Relaxed structures from a DFT study of these cases:
- a Si dangling bond (backed by two Si and one O) with added OH near the interface of HfO2 on Si(001)
- a Si dangling bond (backed by two Si and one O) near the interface of HfO2 on Si(001)

They can include metastable forms and reference structures, such as a clean host or a free molecule. Learned potentials proposed many of the starting structures, and made any amorphous part.

A periodic cell (H4Hf39O91Si104), relaxed in r2SCAN:
238
Lattice="10.8885 0 0 0 10.8885 0 -0.3885 -0.5417 31.6355" pbc="T T T"
O 1.391 9.354 0.152
O 1.216 4.14 0.254
Si 7.673 8.386 0.383
Si 0.199 10.465 0.39
Si 2.421 3.056 0.538
Si 5.42 10.741 0.454
Si 0.002 5.179 0.634
Si 7.479 3.182 0.731
Si 5.851 4.969 0.713
Si 2.47 8.228 0.653
Si 1.254 1.306 1.676
Si 9.368 9.469 1.69
Si 6.593 1.346 1.865
Si 9.335 4.025 1.924
Si 4.002 4.093 1.912
Si 1.192 6.748 1.913
Si 6.72 6.793 1.883
Si 3.968 9.523 1.88
Si 8.06 -0.026 3.115
Si 10.752 2.599 3.144
Si 2.579 0.02 3.175
Si 2.615 5.441 3.247
Si 5.313 8.129 3.22
Si 10.679 8.139 3.177
Si 5.248 2.659 3.282
Si 8.077 5.472 3.287
Si 9.389 1.299 4.546
Si 1.222 4.017 4.517
Si 1.188 9.518 4.511
Si 6.7 9.511 4.523
Si 3.903 1.318 4.625
Si 6.655 4.066 4.57
Si 3.939 6.802 4.607
Si 9.421 6.803 4.637
Si 5.319 -0.046 5.911
Si 10.731 -0.044 5.922
Si 2.552 2.697 5.946
Si 8.029 2.685 5.901
Si 5.293 5.417 5.945
Si 10.785 5.394 5.918
Si 2.546 8.163 5.91
Si 8.023 8.164 5.935
Si 1.19 1.329 7.283
Si 6.663 1.327 7.283
Si 9.393 4.048 7.26
Si 3.925 4.056 7.308
Si 1.227 6.77 7.298
Si 6.661 6.794 7.279
Si 3.935 9.497 7.265
Si 9.377 9.501 7.311
Si 2.574 -0.027 8.612
Si 10.733 2.697 8.64
Si 8.035 5.423 8.605
Si 5.278 8.132 8.635
Si 8.011 -0.03 8.669
Si 5.296 2.683 8.652
Si 2.578 5.417 8.681
Si 10.733 8.124 8.656
Si 3.904 1.319 10.002
Si 9.381 1.349 10.008
Si 1.197 4.042 10.029
Si 6.677 4.08 9.969
Si 3.954 6.776 10.032
Si 9.372 6.752 10.016
Si 1.232 9.499 9.981
Si 6.618 9.488 10.015
Si -0.115 -0.011 11.331
Si 8.032 2.746 11.34
Si 5.241 -0.04 11.374
Si 2.558 2.673 11.389
Si 5.321 5.393 11.372
Si 10.735 5.405 11.4
Si 2.578 8.148 11.36
Si 7.96 8.084 11.354
Si 6.593 1.425 12.621
Si 9.367 9.492 12.579
Si 3.949 4.03 12.72
Si 1.253 6.768 12.72
Si 1.206 1.321 12.789
Si 9.376 4.056 12.789
Si 6.636 6.725 12.802
Si 3.894 9.483 12.785
Si 7.996 0.039 13.803
Si 10.698 8.145 13.952
Si 5.28 2.691 14.13
Si 2.655 5.409 14.091
Si 5.228 8.079 14.137
Si 2.552 -0.035 14.189
Si -0.117 2.721 14.164
Si 8.005 5.364 14.202
Si 6.688 9.59 15.147
Si 9.245 1.316 15.296
Si 9.475 6.764 15.405
Si 1.126 9.416 15.426
Si 1.317 4.089 15.513
Si 3.968 1.301 15.563
Si 6.601 4.018 15.606
Si 3.928 6.721 15.635
Si 8.115 8.336 16.429
Si 10.329 10.596 16.552
Si 5.556 -0.02 16.746
Si 0.341 5.863 16.713
Si 1.988 7.615 16.656
Si 7.688 2.286 16.785
Si 2.913 2.959 16.889
Si 5.145 5.199 17.101
O 9.181 9.479 17.195
O 6.642 1.099 17.326
O 6.981 7.646 17.326
O 4.031 4.015 17.57
O 10.581 0.428 18.013
H 8.389 2.828 17.975
O 5 9.886 17.957
H 2.166 8.047 18.06
O -0.02 5.417 18.224
O 2.347 2.323 18.287
O 5.731 5.756 18.529
Hf 5.962 8 19.025
Hf 9.217 10.23 19.296
O 7.7 8.989 19.402
Hf 0.981 1.398 19.454
O 1.656 10.291 19.532
O 3.894 7.884 19.57
Hf 3.66 9.995 19.695
O 10.559 2.839 19.774
O 8.564 6.154 19.84
O 8.072 0.896 19.871
O 4.314 1.058 19.922
O 5.956 3.014 20.02
Hf 10.099 4.86 19.961
Hf 3.924 3.167 20.194
O 10.097 8.743 20.297
Hf 6.811 4.958 20.434
O 2.46 4.556 20.477
O 8.487 3.778 20.645
O 5.469 9.722 20.616
O 6.501 7.131 20.739
O 10.472 0.378 20.774
Hf 6.233 0.889 20.761
O 4.795 5.06 21.04
O 2.07 1.966 21.062
Hf 3.316 6.613 21.128
Hf 8.366 7.85 21.165
Hf 9.193 2.011 21.369
O 0.328 5.28 21.538
Hf 0.842 9.579 21.467
O 1.5 7.646 21.571
O 2.934 10.07 21.625
O 7.595 9.908 21.887
O 7.294 1.942 22.165
O 4.029 2.883 22.231
Hf 1.647 3.812 22.279
O 4.4 7.665 22.32
O 9.117 6.354 22.412
O -0.24 2.826 22.549
O 6.879 4.958 22.482
O 5.23 0.477 22.633
Hf 3.185 0.873 22.731
Hf 5.675 9.111 22.746
O 10.16 8.742 22.845
O 3.016 5.435 22.93
Hf 0.141 6.766 22.995
Hf 5 4.533 23.214
O 7.394 7.97 23.243
O 1.055 -0.252 23.257
O 9.203 0.772 23.39
O 2.023 2.258 23.674
Hf 8.6 9.76 23.71
Hf 7.81 6.015 24.012
Hf 0.192 1.48 24.078
Hf 6.763 1.496 24.073
O 0.843 5.044 24.054
O 1.621 7.727 24.335
O 5.998 3.261 24.375
O 6.635 10.361 24.439
O 3.292 -0.253 24.475
O 5.697 5.997 24.51
O 4.944 8.582 24.749
O 9.909 6.659 24.831
Hf 2.601 5.992 24.954
O 3.645 4.235 25.093
O 8.526 4.421 25.195
Hf 1.641 9.578 25.241
O 0.232 2.862 25.529
O 5.097 1.36 25.578
O 7.972 1.51 25.748
O 8.824 9.611 25.699
O 0.712 0.401 25.784
Hf 10.491 4.802 25.758
O 7.62 7.035 25.849
Hf 4.789 10.284 25.868
Hf 5.641 7.254 26.104
Hf 4.339 2.991 26.427
O 1.382 5.654 26.54
O 3.627 6.831 26.508
Hf 9.385 7.766 26.562
O 0.316 8.719 26.698
Hf 7.765 3.286 26.82
O 3.05 9.488 26.759
O 5.909 4.187 26.88
O 6.194 9.19 27.056
Hf 7.992 -0.13 27.3
Hf 0.451 1.825 27.348
O 9.744 3.37 27.336
O 2.47 2.682 27.352
O 9.865 5.984 27.503
O 4.491 0.319 27.93
O 9.804 0.486 27.854
O 7.093 1.703 28.008
Hf 2.285 6.622 28.144
O 6.065 6.742 28.134
O 8.877 8.89 28.211
O 1.423 0.216 28.54
O 7.801 4.326 28.721
O 3.643 5.244 28.659
Hf -0.089 9.713 28.67
Hf 3.094 9.93 28.742
O 4.715 2.938 28.753
Hf 5.825 4.879 28.867
O 1.625 8.463 28.942
Hf 10.034 4.6 29.009
O 0.481 2.94 29.096
O 6.939 -0.441 29.176
Hf 2.456 3.595 29.171
O 1.143 5.319 29.156
Hf 6.376 8.488 29.192
Hf 5.627 1.166 29.276
O 4.377 8.486 29.358
O 7.513 7.372 30.485
O 10.23 10.211 30.511
H 3.571 7.465 30.615
O 4.507 0.036 30.698
O 2.772 2.39 30.731
O 5.388 4.851 30.789
H 7.295 2.287 30.89
O 9.759 5.091 30.912
O 2.853 6.942 31.035
O 6.13 9.033 31.595

A periodic cell (H4Hf39O91Si104), relaxed in r2SCAN:
238
Lattice="10.8885 0 0 0 10.8885 0 -0.3885 -0.5417 31.6355" pbc="T T T"
O 1.284 9.305 0.196
O 1.175 4.133 0.271
Si 7.604 8.352 0.357
Si 0.137 10.466 0.4
Si 5.315 10.67 0.405
Si 2.397 3.063 0.523
Si 7.413 3.15 0.728
Si 5.806 4.954 0.713
Si 10.849 5.168 0.66
Si 2.329 8.158 0.706
Si 1.224 1.298 1.664
Si 9.286 9.461 1.673
Si 6.494 1.305 1.82
Si 9.276 3.996 1.911
Si 3.949 4.097 1.92
Si 6.673 6.771 1.884
Si 3.893 9.452 1.851
Si 1.082 6.719 2.017
Si 7.978 -0.042 3.096
Si 10.709 2.582 3.133
Si 2.528 -0.017 3.156
Si 5.258 8.101 3.215
Si 10.571 8.14 3.21
Si 5.186 2.635 3.267
Si 2.56 5.419 3.281
Si 8.029 5.448 3.283
Si 9.33 1.282 4.524
Si 1.168 3.989 4.531
Si 1.127 9.504 4.51
Si 6.638 9.493 4.519
Si 3.849 1.287 4.613
Si 6.604 4.039 4.56
Si 3.891 6.785 4.619
Si 9.344 6.782 4.659
Si 5.269 -0.06 5.912
Si 10.675 -0.053 5.915
Si 2.504 2.667 5.947
Si 7.985 2.67 5.895
Si 5.25 5.395 5.945
Si 10.736 5.381 5.923
Si 7.955 8.149 5.946
Si 2.495 8.152 5.912
Si 1.139 1.311 7.286
Si 6.622 1.313 7.28
Si 3.881 4.033 7.304
Si 9.347 4.033 7.261
Si 1.183 6.757 7.3
Si 6.607 6.775 7.29
Si 3.887 9.485 7.268
Si 9.33 9.486 7.309
Si 2.531 -0.038 8.616
Si 10.693 2.687 8.643
Si 7.996 5.413 8.609
Si 5.232 8.12 8.641
Si 7.972 -0.04 8.67
Si 5.26 2.671 8.652
Si 2.541 5.404 8.679
Si 10.694 8.115 8.657
Si 3.87 1.308 10.003
Si 9.346 1.338 10.011
Si 1.163 4.032 10.03
Si 6.642 4.069 9.973
Si 9.337 6.742 10.018
Si 3.916 6.762 10.037
Si 1.196 9.487 9.986
Si 6.583 9.477 10.015
Si 10.745 -0.018 11.336
Si 8.004 2.74 11.344
Si 5.212 -0.046 11.376
Si 2.53 2.667 11.391
Si 5.292 5.387 11.376
Si 10.708 5.4 11.402
Si 2.548 8.14 11.366
Si 7.931 8.078 11.356
Si 6.569 1.418 12.624
Si 9.341 9.484 12.584
Si 3.924 4.024 12.724
Si 1.228 6.761 12.726
Si 1.182 1.315 12.792
Si 9.353 4.051 12.793
Si 6.612 6.72 12.805
Si 3.87 9.476 12.788
Si 7.979 0.039 13.807
Si 10.678 8.142 13.96
Si 5.262 2.69 14.132
Si 2.637 5.408 14.096
Si 5.211 8.079 14.142
Si 2.534 -0.036 14.193
Si -0.134 2.72 14.168
Si 7.988 5.365 14.206
Si 6.677 9.588 15.152
Si 9.233 1.314 15.301
Si 9.462 6.76 15.416
Si 1.112 9.414 15.431
Si 1.305 4.087 15.519
Si 3.957 1.299 15.565
Si 6.588 4.019 15.607
Si 3.916 6.719 15.641
Si 8.111 8.342 16.436
Si 10.323 10.6 16.562
Si 5.551 -0.017 16.749
Si 0.333 5.862 16.723
Si 1.978 7.615 16.663
Si 7.679 2.291 16.788
Si 2.91 2.962 16.891
Si 5.142 5.204 17.109
O 9.175 9.485 17.203
O 6.633 1.106 17.33
O 6.974 7.649 17.329
O 4.03 4.016 17.575
O 10.585 0.428 18.023
H 8.38 2.837 17.976
O 5.003 9.891 17.962
H 2.161 8.046 18.067
O -0.015 5.417 18.236
O 2.347 2.326 18.287
O 5.732 5.758 18.535
Hf 5.977 8.007 19.036
Hf 9.225 10.238 19.314
O 7.721 8.984 19.402
Hf 0.993 1.405 19.463
O 1.676 10.304 19.54
O 3.913 7.902 19.578
Hf 3.682 10.012 19.705
O 10.573 2.847 19.783
O 8.583 6.155 19.85
O 8.086 0.911 19.884
O 4.329 1.077 19.926
O 5.978 3.024 20.032
Hf 10.122 4.867 19.983
Hf 3.941 3.185 20.197
O 10.119 8.753 20.31
Hf 6.836 4.965 20.448
O 2.489 4.577 20.481
O 5.499 9.745 20.619
O 8.509 3.785 20.664
O 6.523 7.135 20.747
O 10.488 0.387 20.786
Hf 6.246 0.922 20.77
O 2.089 1.986 21.066
O 4.823 5.074 21.055
Hf 3.345 6.634 21.14
Hf 8.39 7.856 21.174
Hf 9.216 2.019 21.387
Hf 0.866 9.595 21.478
O 0.364 5.293 21.554
O 1.532 7.663 21.576
O 2.958 10.083 21.633
O 7.652 9.899 21.877
O 7.315 1.955 22.189
O 4.046 2.904 22.233
Hf 1.683 3.829 22.29
O 4.435 7.686 22.328
O 9.161 6.364 22.42
O 6.914 4.948 22.5
O 5.251 0.489 22.638
O -0.212 2.848 22.555
Hf 3.207 0.885 22.739
Hf 5.718 9.13 22.746
O 3.046 5.461 22.938
O 10.212 8.756 22.864
Hf 0.185 6.785 23.006
Hf 5.021 4.554 23.22
O 7.434 7.973 23.244
O 1.087 -0.214 23.256
O 9.235 0.79 23.398
O 2.056 2.282 23.685
Hf 8.639 9.773 23.714
Hf 7.865 6.016 24.02
Hf 0.22 1.512 24.089
Hf 6.798 1.5 24.103
O 0.89 5.068 24.079
O 1.662 7.756 24.343
O 5.951 3.246 24.411
O 6.696 10.37 24.41
O 3.321 -0.227 24.486
O 5.762 6.004 24.514
O 4.992 8.607 24.747
O 9.967 6.677 24.848
Hf 2.635 6.029 24.976
O 3.686 4.284 25.092
O 8.582 4.436 25.232
Hf 1.664 9.609 25.255
O 0.275 2.896 25.538
O 5.169 1.329 25.614
O 8.862 9.636 25.708
O 0.743 0.438 25.79
O 8.015 1.532 25.769
Hf 10.562 4.844 25.789
O 7.689 7.062 25.837
Hf 4.784 10.279 25.899
Hf 5.716 7.275 26.086
Hf 4.439 3.022 26.374
O 3.706 6.876 26.494
O 1.462 5.709 26.596
Hf 9.44 7.798 26.575
O 0.352 8.766 26.704
O 3.047 9.525 26.778
Hf 7.859 3.289 26.865
O 6.004 4.181 26.902
O 6.241 9.199 27.052
Hf 8.034 -0.135 27.324
O 2.563 2.698 27.318
Hf 0.516 1.857 27.352
O 9.829 3.417 27.371
O 9.933 6.027 27.534
O 4.527 0.311 27.948
O 9.839 0.537 27.857
O 7.134 1.696 28.041
O 6.164 6.726 28.098
Hf 2.484 6.74 28.178
O 8.932 8.93 28.214
O 1.456 0.265 28.547
O 3.759 5.266 28.636
Hf -0.054 9.757 28.681
O 4.777 2.939 28.766
O 7.887 4.324 28.762
Hf 3.118 9.968 28.814
Hf 5.918 4.885 28.886
Hf 10.15 4.662 29.029
O 1.625 8.519 28.987
O 0.597 3.022 29.077
Hf 2.583 3.618 29.13
O 4.301 8.355 29.115
O 6.939 -0.47 29.202
O 1.292 5.409 29.235
Hf 6.304 8.467 29.167
Hf 5.669 1.158 29.282
O 7.449 7.334 30.463
O 10.227 10.252 30.514
O 4.389 -0.1 30.607
O 2.794 2.431 30.735
H 1.939 6.15 30.671
O 5.384 4.835 30.79
H 7.241 2.277 30.881
O 9.804 5.152 30.92
O 2.587 6.759 31.095
O 6.032 8.973 31.545

A periodic cell (H4Hf39O91Si104), relaxed in HSE06:
238
Lattice="10.8885 0 0 0 10.8885 0 -0.3885 -0.5417 31.6355" pbc="T T T"
O 6.567 9.618 0.035
O 1.423 9.384 0.187
O 1.234 4.149 0.298
Si 7.694 8.411 0.419
Si 0.221 10.479 0.412
Si 5.505 10.799 0.546
Si 2.433 3.062 0.573
Si 5.883 4.966 0.745
Si 0.023 5.193 0.657
Si 2.502 8.264 0.69
Si 7.517 3.195 0.801
Si 1.266 1.319 1.711
Si 9.399 9.48 1.723
Si 4.028 4.094 1.937
Si 1.22 6.767 1.932
Si 6.736 6.807 1.905
Si 4.003 9.561 1.912
Si 6.654 1.375 1.969
Si 9.364 4.053 1.971
Si 2.599 0.038 3.205
Si 8.111 -0.019 3.173
Si 10.775 2.615 3.179
Si 5.333 8.146 3.244
Si 10.707 8.149 3.203
Si 5.268 2.68 3.332
Si 2.64 5.453 3.263
Si 8.094 5.496 3.316
Si 1.248 4.033 4.54
Si 1.21 9.531 4.535
Si 9.424 1.315 4.589
Si 6.676 4.09 4.602
Si 3.96 6.816 4.626
Si 6.723 9.52 4.551
Si 3.918 1.333 4.659
Si 9.44 6.821 4.664
Si 5.337 -0.037 5.931
Si 8.046 2.698 5.924
Si 10.803 5.405 5.935
Si 2.564 8.172 5.928
Si 10.76 -0.034 5.953
Si 2.569 2.713 5.973
Si 5.31 5.435 5.969
Si 8.042 8.176 5.962
Si 1.211 1.342 7.307
Si 6.678 1.339 7.299
Si 3.943 4.07 7.327
Si 9.41 4.06 7.275
Si 1.242 6.781 7.313
Si 6.677 6.807 7.301
Si 3.952 9.506 7.28
Si 9.395 9.514 7.332
Si 2.591 -0.02 8.626
Si 8.049 5.431 8.617
Si 5.291 8.142 8.649
Si 8.023 -0.019 8.683
Si 5.309 2.692 8.664
Si 10.745 2.706 8.654
Si 2.589 5.427 8.694
Si 10.747 8.131 8.669
Si 3.918 1.327 10.011
Si 9.391 1.359 10.017
Si 1.208 4.051 10.036
Si 6.689 4.088 9.976
Si 3.965 6.785 10.04
Si 9.383 6.759 10.024
Si 1.244 9.508 9.988
Si 6.629 9.499 10.023
Si -0.107 -0.006 11.333
Si 8.04 2.753 11.344
Si 5.249 -0.034 11.38
Si 2.564 2.676 11.389
Si 5.328 5.399 11.373
Si 10.743 5.41 11.404
Si 7.966 8.088 11.354
Si 2.585 8.155 11.364
Si 6.599 1.432 12.62
Si 9.371 9.496 12.574
Si 3.954 4.034 12.714
Si 1.259 6.774 12.718
Si 1.212 1.325 12.786
Si 9.383 4.061 12.79
Si 6.642 6.73 12.798
Si 3.899 9.488 12.785
Si 7.997 0.04 13.794
Si 10.699 8.148 13.943
Si 5.282 2.695 14.12
Si 2.657 5.409 14.079
Si 5.23 8.079 14.129
Si 2.552 -0.032 14.184
Si -0.114 2.722 14.157
Si 8.007 5.368 14.195
Si 6.685 9.594 15.138
Si 9.248 1.315 15.282
Si 9.474 6.771 15.394
Si 1.124 9.416 15.415
Si 3.968 1.307 15.548
Si 1.318 4.093 15.499
Si 6.6 4.023 15.591
Si 3.929 6.716 15.616
Si 8.111 8.341 16.418
Si 10.324 10.593 16.542
Si 1.987 7.609 16.63
Si 5.55 -0.015 16.733
Si 0.336 5.864 16.696
Si 7.684 2.286 16.757
Si 2.911 2.962 16.874
Si 5.141 5.199 17.086
O 9.176 9.482 17.186
O 6.639 1.104 17.296
O 6.978 7.663 17.321
O 4.027 4.018 17.546
O 10.577 0.42 18.003
H 8.383 2.82 17.95
H 2.181 8.037 18.032
O 4.992 9.904 17.952
O -0.037 5.418 18.202
O 2.339 2.321 18.264
O 5.724 5.758 18.512
Hf 5.959 8.002 19.02
Hf 9.211 10.228 19.287
Hf 0.979 1.397 19.438
O 7.699 8.983 19.407
O 1.654 10.296 19.525
O 3.889 7.892 19.565
Hf 3.658 10 19.695
O 10.555 2.836 19.767
O 8.064 0.884 19.876
O 4.306 1.062 19.939
Hf 10.094 4.856 19.943
O 8.562 6.151 19.851
O 5.945 3.012 20.039
Hf 3.917 3.172 20.205
O 10.086 8.749 20.297
Hf 6.805 4.957 20.44
O 2.456 4.564 20.482
O 8.483 3.775 20.628
O 5.463 9.726 20.613
O 6.497 7.125 20.727
O 10.47 0.379 20.758
Hf 6.225 0.89 20.768
O 2.065 1.978 21.047
O 4.787 5.061 21.041
Hf 3.308 6.615 21.125
Hf 8.358 7.846 21.164
Hf 9.188 2.011 21.354
O 0.311 5.276 21.53
Hf 0.829 9.576 21.457
O 1.487 7.644 21.567
O 2.917 10.077 21.618
O 7.577 9.899 21.897
O 7.299 1.932 22.169
O 4.01 2.89 22.235
Hf 1.633 3.812 22.274
O 4.391 7.668 22.311
O 9.104 6.358 22.42
O -0.25 2.818 22.541
O 6.868 4.958 22.484
O 5.221 0.482 22.633
Hf 3.175 0.876 22.72
Hf 5.665 9.107 22.748
O 10.147 8.738 22.841
O 3.007 5.438 22.928
Hf 0.125 6.762 22.992
Hf 4.99 4.536 23.217
O 7.382 7.967 23.246
O 1.044 -0.262 23.255
O 9.203 0.758 23.392
O 2.006 2.252 23.658
Hf 8.585 9.753 23.709
O 0.831 5.043 24.049
Hf 7.796 6.012 24.02
Hf 0.18 1.477 24.07
Hf 6.746 1.497 24.075
O 1.603 7.716 24.331
O 5.978 3.254 24.369
O 6.615 10.362 24.439
O 3.287 -0.256 24.463
O 5.692 5.992 24.515
O 4.943 8.569 24.749
O 9.892 6.647 24.833
Hf 2.584 5.982 24.947
O 3.636 4.234 25.092
O 8.511 4.415 25.202
Hf 1.621 9.579 25.209
O 0.212 2.852 25.525
O 5.087 1.359 25.593
O 8.796 9.596 25.698
O 0.708 0.403 25.773
O 7.949 1.506 25.752
Hf 10.472 4.792 25.758
Hf 4.791 10.277 25.849
O 7.606 7.022 25.863
Hf 5.63 7.245 26.118
Hf 4.324 2.991 26.433
O 1.37 5.632 26.531
O 3.61 6.812 26.51
Hf 9.379 7.76 26.558
O 0.295 8.731 26.676
O 3.044 9.464 26.716
Hf 7.755 3.282 26.836
O 5.897 4.176 26.893
O 6.165 9.171 27.058
Hf 7.989 -0.129 27.3
Hf 0.442 1.818 27.341
O 9.739 3.37 27.337
O 2.456 2.671 27.357
O 9.867 5.978 27.506
O 4.477 0.295 27.942
O 9.802 0.473 27.854
O 7.111 1.702 28.026
Hf 2.256 6.577 28.131
O 6.02 6.744 28.165
O 8.88 8.884 28.209
O 1.411 0.195 28.527
O 7.791 4.33 28.719
O 3.626 5.22 28.674
Hf -0.109 9.702 28.676
Hf 3.058 9.896 28.661
O 4.702 2.922 28.75
Hf 5.803 4.864 28.882
O 1.61 8.425 28.902
Hf 10.021 4.589 29.018
O 0.467 2.923 29.094
O 6.942 -0.451 29.152
Hf 2.44 3.568 29.187
O 1.134 5.288 29.162
Hf 6.363 8.494 29.209
Hf 5.624 1.151 29.278
O 4.382 8.575 29.431
O 7.502 7.403 30.517
O 10.253 10.202 30.528
H 3.561 7.537 30.63
O 4.665 0.171 30.826
O 2.753 2.385 30.755
O 5.416 4.804 30.81
O 9.78 5.073 30.926
H 7.345 2.275 30.973
O 2.878 6.989 31.069

A periodic cell (H4Hf39O91Si104), relaxed in HSE06:
238
Lattice="10.8885 0 0 0 10.8885 0 -0.3885 -0.5417 31.6355" pbc="T T T"
O 1.286 9.31 0.23
O 1.163 4.124 0.308
Si 7.601 8.366 0.379
Si 0.141 10.47 0.412
Si 5.32 10.679 0.424
Si 2.392 3.066 0.547
Si 5.808 4.957 0.734
Si 10.845 5.167 0.676
Si 2.326 8.164 0.738
Si 7.409 3.157 0.769
Si 1.22 1.301 1.684
Si 9.286 9.471 1.689
Si 6.49 1.308 1.848
Si 9.273 4.005 1.935
Si 3.948 4.101 1.936
Si 6.671 6.78 1.9
Si 3.893 9.463 1.87
Si 1.075 6.72 2.034
Si 7.978 -0.037 3.113
Si 10.707 2.586 3.149
Si 2.525 -0.011 3.172
Si 5.255 8.107 3.23
Si 10.565 8.145 3.223
Si 5.18 2.64 3.284
Si 2.557 5.423 3.294
Si 8.024 5.457 3.298
Si 9.327 1.288 4.537
Si 1.166 3.993 4.542
Si 1.123 9.507 4.519
Si 6.636 9.497 4.531
Si 3.844 1.292 4.628
Si 6.599 4.045 4.568
Si 3.887 6.79 4.63
Si 9.339 6.789 4.673
Si 5.266 -0.057 5.918
Si 10.671 -0.051 5.922
Si 7.979 2.675 5.9
Si 10.732 5.385 5.929
Si 2.49 8.156 5.918
Si 2.498 2.671 5.957
Si 5.245 5.398 5.95
Si 7.95 8.154 5.956
Si 1.134 1.313 7.29
Si 6.617 1.317 7.283
Si 3.877 4.037 7.309
Si 9.342 4.037 7.263
Si 1.179 6.76 7.303
Si 6.601 6.778 7.294
Si 3.883 9.487 7.269
Si 9.325 9.49 7.314
Si 2.526 -0.037 8.614
Si 10.686 2.689 8.642
Si 7.99 5.415 8.607
Si 5.225 8.123 8.64
Si 7.966 -0.036 8.67
Si 5.255 2.673 8.651
Si 2.535 5.406 8.679
Si 10.688 8.117 8.656
Si 3.865 1.309 9.998
Si 9.339 1.34 10.008
Si 1.156 4.033 10.025
Si 6.637 4.07 9.967
Si 9.332 6.743 10.014
Si 3.91 6.765 10.033
Si 1.19 9.489 9.981
Si 6.576 9.479 10.01
Si 10.738 -0.018 11.327
Si 7.998 2.743 11.335
Si 7.923 8.079 11.345
Si 5.206 -0.046 11.369
Si 2.522 2.665 11.379
Si 5.286 5.388 11.366
Si 10.701 5.401 11.393
Si 2.541 8.142 11.357
Si 6.563 1.419 12.611
Si 9.333 9.483 12.57
Si 3.916 4.022 12.706
Si 1.221 6.761 12.713
Si 1.176 1.314 12.779
Si 9.347 4.051 12.782
Si 6.606 6.721 12.792
Si 3.863 9.476 12.777
Si 7.971 0.037 13.791
Si 10.67 8.141 13.942
Si 5.254 2.69 14.112
Si 2.629 5.405 14.074
Si 5.204 8.077 14.125
Si 2.525 -0.038 14.178
Si -0.141 2.719 14.152
Si 7.981 5.367 14.189
Si 6.667 9.587 15.136
Si 9.229 1.309 15.281
Si 9.454 6.763 15.398
Si 1.101 9.409 15.411
Si 3.95 1.3 15.541
Si 1.298 4.088 15.496
Si 6.577 4.021 15.581
Si 3.908 6.71 15.612
Si 8.104 8.347 16.42
Si 10.315 10.595 16.549
Si 1.972 7.606 16.631
Si 5.54 -0.013 16.729
Si 0.323 5.858 16.7
Si 7.668 2.291 16.751
Si 2.903 2.962 16.865
Si 5.132 5.202 17.087
O 9.168 9.486 17.189
O 6.623 1.111 17.292
O 6.971 7.665 17.32
O 4.02 4.016 17.539
H 8.367 2.835 17.94
O 10.585 0.415 18.01
H 2.174 8.027 18.035
O 4.994 9.909 17.952
O 2.333 2.316 18.249
O -0.032 5.413 18.21
O 5.721 5.758 18.51
Hf 5.979 8.006 19.029
Hf 9.226 10.234 19.306
Hf 0.999 1.404 19.448
O 7.727 8.974 19.404
O 1.683 10.31 19.534
O 3.915 7.912 19.574
Hf 3.689 10.019 19.705
O 10.576 2.842 19.778
O 8.087 0.901 19.89
O 4.334 1.083 19.941
O 8.59 6.146 19.861
Hf 10.127 4.86 19.968
O 5.978 3.022 20.053
Hf 3.947 3.19 20.218
O 10.116 8.759 20.312
O 2.498 4.587 20.488
Hf 6.842 4.961 20.459
O 5.504 9.75 20.615
O 8.517 3.78 20.656
O 6.527 7.123 20.73
O 10.495 0.387 20.769
Hf 6.249 0.922 20.78
O 2.096 2.001 21.049
O 4.828 5.075 21.061
Hf 3.35 6.639 21.14
Hf 8.388 7.852 21.17
Hf 9.222 2.015 21.38
O 0.359 5.29 21.547
Hf 0.865 9.596 21.472
O 1.532 7.664 21.575
O 2.953 10.089 21.626
O 7.647 9.889 21.883
O 7.328 1.942 22.2
O 4.04 2.912 22.242
Hf 1.68 3.833 22.288
O 4.441 7.691 22.323
O 9.162 6.372 22.428
O -0.208 2.842 22.549
O 6.917 4.944 22.507
O 5.249 0.49 22.64
Hf 3.201 0.883 22.736
Hf 5.721 9.131 22.752
O 3.049 5.472 22.937
O 10.219 8.757 22.863
Hf 0.184 6.787 23.003
Hf 5.019 4.563 23.225
O 7.435 7.969 23.241
O 1.099 -0.21 23.252
O 9.255 0.777 23.395
O 2.053 2.281 23.673
Hf 8.639 9.77 23.712
Hf 7.871 6.016 24.027
Hf 0.224 1.511 24.085
Hf 6.786 1.499 24.11
O 0.894 5.073 24.078
O 1.658 7.757 24.344
O 5.924 3.238 24.418
O 6.701 10.371 24.403
O 3.329 -0.233 24.483
O 5.777 6 24.522
O 5.006 8.603 24.754
O 9.968 6.669 24.85
Hf 2.63 6.035 24.973
O 3.689 4.297 25.085
O 8.586 4.434 25.244
Hf 1.67 9.612 25.252
O 0.277 2.892 25.539
O 5.17 1.321 25.625
O 8.862 9.628 25.706
O 0.755 0.442 25.784
O 8.006 1.53 25.771
Hf 10.565 4.839 25.791
O 7.696 7.062 25.839
Hf 4.788 10.271 25.903
Hf 5.726 7.27 26.096
Hf 4.446 3.028 26.356
O 3.709 6.873 26.491
O 1.467 5.71 26.596
Hf 9.451 7.796 26.572
O 0.354 8.774 26.701
O 3.053 9.529 26.775
Hf 7.871 3.282 26.883
O 6.011 4.161 26.918
O 6.242 9.186 27.056
Hf 8.049 -0.142 27.328
O 2.581 2.698 27.32
Hf 0.533 1.854 27.35
O 9.845 3.42 27.375
O 9.946 6.024 27.535
O 9.855 0.533 27.854
O 4.543 0.293 27.957
O 7.157 1.684 28.056
O 6.167 6.715 28.11
Hf 2.489 6.725 28.173
O 8.95 8.932 28.21
O 1.467 0.259 28.546
O 3.769 5.253 28.634
Hf -0.042 9.756 28.682
O 4.789 2.925 28.79
O 7.894 4.318 28.763
Hf 3.127 9.959 28.809
Hf 5.921 4.869 28.9
Hf 10.169 4.66 29.033
O 1.636 8.509 28.974
O 0.614 3.023 29.069
Hf 2.598 3.609 29.139
O 4.309 8.357 29.123
O 6.95 -0.484 29.198
O 1.311 5.402 29.243
Hf 6.308 8.461 29.173
Hf 5.684 1.144 29.284
O 7.446 7.351 30.487
O 10.249 10.245 30.522
O 4.408 -0.094 30.621
H 1.943 6.167 30.698
O 2.78 2.441 30.759
O 5.398 4.82 30.807
H 7.245 2.281 30.925
O 9.818 5.137 30.924
O 2.584 6.768 31.13
O 6.036 8.984 31.574
